Relaxed structures from a DFT study of SiOH adsorbed on Si-terminated hexagonal MoSi2(10-11)

They can include metastable forms and reference structures, such as a clean host or a free molecule. Learned potentials proposed many of the starting structures, and made any amorphous part.

A slab (HMo18OSi43), relaxed in rev-vdW-DF2 with the first 27 atoms held:
63
Lattice="10.3614 0 0 -1.1248 10.3002 0 0 0 22.5" pbc="T T F"
Si 4.466 0.665 6
Si 9.451 2.389 6.018
Si 7.545 4.098 6
Si 2.169 5.822 6.018
Si 0.262 7.532 6
Si 5.248 9.255 6.018
Si 1.502 1.751 6.596
Si 4.58 5.184 6.596
Si 7.659 8.617 6.596
Si 7.383 1.099 7.139
Mo 5.476 2.832 7.148
Si 0.1 4.532 7.139
Mo 8.555 6.265 7.148
Si 3.179 7.965 7.139
Mo 1.273 9.699 7.148
Mo 9.818 0.487 7.717
Mo 2.536 3.92 7.717
Mo 5.614 7.354 7.717
Si 3.408 1.566 8.296
Mo 8.417 3.292 8.287
Si 6.487 4.999 8.296
Mo 1.134 6.726 8.287
Si -0.796 8.433 8.296
Mo 4.213 10.159 8.287
Si 0.491 2.657 8.839
Si 3.57 6.09 8.839
Si 6.649 9.524 8.839
Si 1.394 0.373 9.368
Si 6.367 2.106 9.435
Si 4.461 3.808 9.37
Si 9.449 5.528 9.429
Si 7.549 7.233 9.379
Si 2.158 8.948 9.411
Si 8.774 1.489 10.079
Si 1.502 4.909 10.083
Si 4.583 8.332 10.075
Si 4.247 0.792 10.533
Mo 2.383 2.549 10.486
Mo 5.422 5.976 10.495
Mo 8.479 9.431 10.504
Si 7.372 4.268 10.592
Si 0.061 7.698 10.575
Mo 6.68 0.195 11.194
Mo 9.83 3.619 11.192
Mo 2.499 7.055 11.164
Mo 8.339 6.476 11.614
Mo 1.046 9.896 11.605
Mo 5.308 3.027 11.652
Si 0.288 1.241 11.831
Si 3.437 4.732 11.855
Si 6.472 8.14 11.876
Si 0.378 5.872 12.228
Si 3.435 9.197 12.204
Si 7.768 2.443 12.258
Si 3.014 1.65 12.842
Si 1.568 3.531 12.84
Si 6.285 5.176 12.848
Si 9.384 8.593 12.821
Si 8.738 0.041 12.89
Si 4.601 6.922 12.867
Si 5.511 1.143 13.255
O 5.783 1.015 14.877
H 6.332 0.269 15.177

A slab (HMo18OSi43), relaxed in rev-vdW-DF2 with the first 27 atoms held:
63
Lattice="10.3614 0 0 -1.1248 10.3002 0 0 0 22.5" pbc="T T F"
Si 4.466 0.665 6
Si 9.451 2.389 6.018
Si 7.545 4.098 6
Si 2.169 5.822 6.018
Si 0.262 7.532 6
Si 5.248 9.255 6.018
Si 1.502 1.751 6.596
Si 4.58 5.184 6.596
Si 7.659 8.617 6.596
Si 7.383 1.099 7.139
Mo 5.476 2.832 7.148
Si 0.1 4.532 7.139
Mo 8.555 6.265 7.148
Si 3.179 7.965 7.139
Mo 1.273 9.699 7.148
Mo 9.818 0.487 7.717
Mo 2.536 3.92 7.717
Mo 5.614 7.354 7.717
Si 3.408 1.566 8.296
Mo 8.417 3.292 8.287
Si 6.487 4.999 8.296
Mo 1.134 6.726 8.287
Si -0.796 8.433 8.296
Mo 4.213 10.159 8.287
Si 0.491 2.657 8.839
Si 3.57 6.09 8.839
Si 6.649 9.524 8.839
Si 1.394 0.373 9.367
Si 6.368 2.105 9.435
Si 4.462 3.807 9.37
Si 9.449 5.529 9.428
Si 7.549 7.234 9.379
Si 2.157 8.947 9.411
Si 8.774 1.488 10.08
Si 1.501 4.91 10.083
Si 4.583 8.332 10.076
Si 4.247 0.792 10.532
Mo 2.382 2.55 10.486
Mo 5.422 5.975 10.495
Mo 8.481 9.431 10.5
Si 7.372 4.267 10.592
Si 0.06 7.7 10.576
Mo 6.681 0.194 11.198
Mo 9.829 3.62 11.192
Mo 2.499 7.056 11.166
Mo 8.339 6.478 11.614
Mo 1.045 9.897 11.604
Mo 5.307 3.026 11.655
Si 0.288 1.241 11.83
Si 3.437 4.733 11.854
Si 6.473 8.141 11.879
Si 0.377 5.873 12.228
Si 3.434 9.197 12.209
Si 7.77 2.443 12.261
Si 3.015 1.655 12.836
Si 1.564 3.535 12.836
Si 6.284 5.181 12.846
Si 9.376 8.602 12.825
Si 8.735 0.042 12.892
Si 4.601 6.925 12.867
Si 5.514 1.13 13.247
O 5.857 0.9 14.847
H 5.565 1.594 15.462

A slab (HMo18OSi43), relaxed in rev-vdW-DF2 with the first 27 atoms held:
63
Lattice="10.3614 0 0 -1.1248 10.3002 0 0 0 22.5" pbc="T T F"
Si 4.466 0.665 6
Si 9.451 2.389 6.018
Si 7.545 4.098 6
Si 2.169 5.822 6.018
Si 0.262 7.532 6
Si 5.248 9.255 6.018
Si 1.502 1.751 6.596
Si 4.58 5.184 6.596
Si 7.659 8.617 6.596
Si 7.383 1.099 7.139
Mo 5.476 2.832 7.148
Si 0.1 4.532 7.139
Mo 8.555 6.265 7.148
Si 3.179 7.965 7.139
Mo 1.273 9.699 7.148
Mo 9.818 0.487 7.717
Mo 2.536 3.92 7.717
Mo 5.614 7.354 7.717
Si 3.408 1.566 8.296
Mo 8.417 3.292 8.287
Si 6.487 4.999 8.296
Mo 1.134 6.726 8.287
Si -0.796 8.433 8.296
Mo 4.213 10.159 8.287
Si 0.491 2.657 8.839
Si 3.57 6.09 8.839
Si 6.649 9.524 8.839
Si 1.389 0.375 9.368
Si 6.351 2.116 9.424
Si 4.468 3.802 9.385
Si 9.452 5.529 9.42
Si 7.565 7.226 9.356
Si 2.144 8.97 9.429
Si 8.755 1.488 10.084
Si 1.491 4.907 10.072
Si 4.537 8.355 10.099
Mo 2.355 2.553 10.467
Mo 5.427 6.008 10.488
Mo 8.475 9.427 10.512
Si 4.272 0.808 10.621
Si 7.365 4.257 10.602
Si 0.079 7.7 10.589
Mo 6.707 0.206 11.118
Mo 9.802 3.63 11.168
Mo 2.521 7.027 11.177
Mo 5.276 3.053 11.634
Mo 8.371 6.449 11.605
Mo 1.03 9.937 11.611
Si 6.527 8.072 11.701
Si 0.322 1.299 11.802
Si 3.382 4.674 11.819
Si 0.412 5.825 12.234
Si 7.691 2.399 12.264
Si 3.31 9.213 12.311
Si 3.21 1.753 12.824
Si 1.461 3.426 12.829
Si 6.326 5.165 12.832
Si 9.392 8.581 12.821
Si 8.74 0.066 12.862
Si 4.539 6.841 12.864
Si 5.341 9.233 13.461
O 5.303 9.45 15.103
H 6.154 9.669 15.519

A slab (HMo18OSi43), relaxed in rev-vdW-DF2 with the first 27 atoms held:
63
Lattice="10.3614 0 0 -1.1248 10.3002 0 0 0 22.5" pbc="T T F"
Si 4.466 0.665 6
Si 9.451 2.389 6.018
Si 7.545 4.098 6
Si 2.169 5.822 6.018
Si 0.262 7.532 6
Si 5.248 9.255 6.018
Si 1.502 1.751 6.596
Si 4.58 5.184 6.596
Si 7.659 8.617 6.596
Si 7.383 1.099 7.139
Mo 5.476 2.832 7.148
Si 0.1 4.532 7.139
Mo 8.555 6.265 7.148
Si 3.179 7.965 7.139
Mo 1.273 9.699 7.148
Mo 9.818 0.487 7.717
Mo 2.536 3.92 7.717
Mo 5.614 7.354 7.717
Si 3.408 1.566 8.296
Mo 8.417 3.292 8.287
Si 6.487 4.999 8.296
Mo 1.134 6.726 8.287
Si -0.796 8.433 8.296
Mo 4.213 10.159 8.287
Si 0.491 2.657 8.839
Si 3.57 6.09 8.839
Si 6.649 9.524 8.839
Si 1.382 0.373 9.379
Si 4.474 3.793 9.367
Si 9.448 5.557 9.42
Si 7.548 7.233 9.39
Si 2.16 8.961 9.434
Si 6.379 2.081 9.456
Si 1.505 4.925 10.067
Si 4.581 8.321 10.073
Si 8.748 1.501 10.168
Si 4.247 0.836 10.546
Mo 2.346 2.568 10.482
Si 7.342 4.196 10.544
Mo 5.451 5.962 10.485
Mo 8.485 9.42 10.482
Si 0.072 7.71 10.595
Mo 9.838 3.681 11.117
Mo 6.666 0.139 11.152
Mo 2.534 7.049 11.202
Mo 5.273 3.04 11.632
Mo 8.369 6.448 11.627
Mo 1.032 9.925 11.618
Si 3.402 4.684 11.809
Si 0.281 1.309 11.893
Si 6.52 8.145 11.891
Si 0.442 5.875 12.235
Si 3.423 9.298 12.188
Si 8.77 0.089 12.845
Si 3.199 1.755 12.821
Si 1.469 3.457 12.84
Si 7.943 3.476 12.802
Si 6.101 5.126 12.848
Si 4.627 6.966 12.837
Si 9.337 8.598 12.827
Si 6.612 1.509 13.229
O 6.189 1.227 14.808
H 6.876 0.874 15.397

A slab (HMo18OSi43), relaxed in rev-vdW-DF2 with the first 27 atoms held:
63
Lattice="10.3614 0 0 -1.1248 10.3002 0 0 0 22.5" pbc="T T F"
Si 4.466 0.665 6
Si 9.451 2.389 6.018
Si 7.545 4.098 6
Si 2.169 5.822 6.018
Si 0.262 7.532 6
Si 5.248 9.255 6.018
Si 1.502 1.751 6.596
Si 4.58 5.184 6.596
Si 7.659 8.617 6.596
Si 7.383 1.099 7.139
Mo 5.476 2.832 7.148
Si 0.1 4.532 7.139
Mo 8.555 6.265 7.148
Si 3.179 7.965 7.139
Mo 1.273 9.699 7.148
Mo 9.818 0.487 7.717
Mo 2.536 3.92 7.717
Mo 5.614 7.354 7.717
Si 3.408 1.566 8.296
Mo 8.417 3.292 8.287
Si 6.487 4.999 8.296
Mo 1.134 6.726 8.287
Si -0.796 8.433 8.296
Mo 4.213 10.159 8.287
Si 0.491 2.657 8.839
Si 3.57 6.09 8.839
Si 6.649 9.524 8.839
Si 1.388 0.374 9.37
Si 6.353 2.116 9.424
Si 4.468 3.802 9.385
Si 9.452 5.527 9.42
Si 7.566 7.225 9.356
Si 2.145 8.969 9.428
Si 8.755 1.488 10.085
Si 1.492 4.907 10.072
Si 4.538 8.353 10.09
Mo 2.355 2.553 10.467
Mo 5.427 6.008 10.489
Mo 8.472 9.425 10.515
Si 4.27 0.813 10.614
Si 7.368 4.255 10.605
Si 0.08 7.699 10.591
Mo 6.697 0.207 11.116
Mo 9.805 3.627 11.169
Mo 2.523 7.028 11.176
Mo 5.28 3.052 11.635
Mo 8.374 6.448 11.605
Mo 1.035 9.934 11.613
Si 6.527 8.069 11.694
Si 0.323 1.294 11.802
Si 3.384 4.674 11.818
Si 0.415 5.823 12.233
Si 7.698 2.389 12.267
Si 3.335 9.22 12.287
Si 3.213 1.754 12.822
Si 1.464 3.424 12.829
Si 6.331 5.161 12.832
Si 9.396 8.586 12.82
Si 8.719 0.056 12.879
Si 4.546 6.849 12.863
Si 5.374 9.238 13.471
O 5.397 9.5 15.111
H 4.589 9.244 15.588
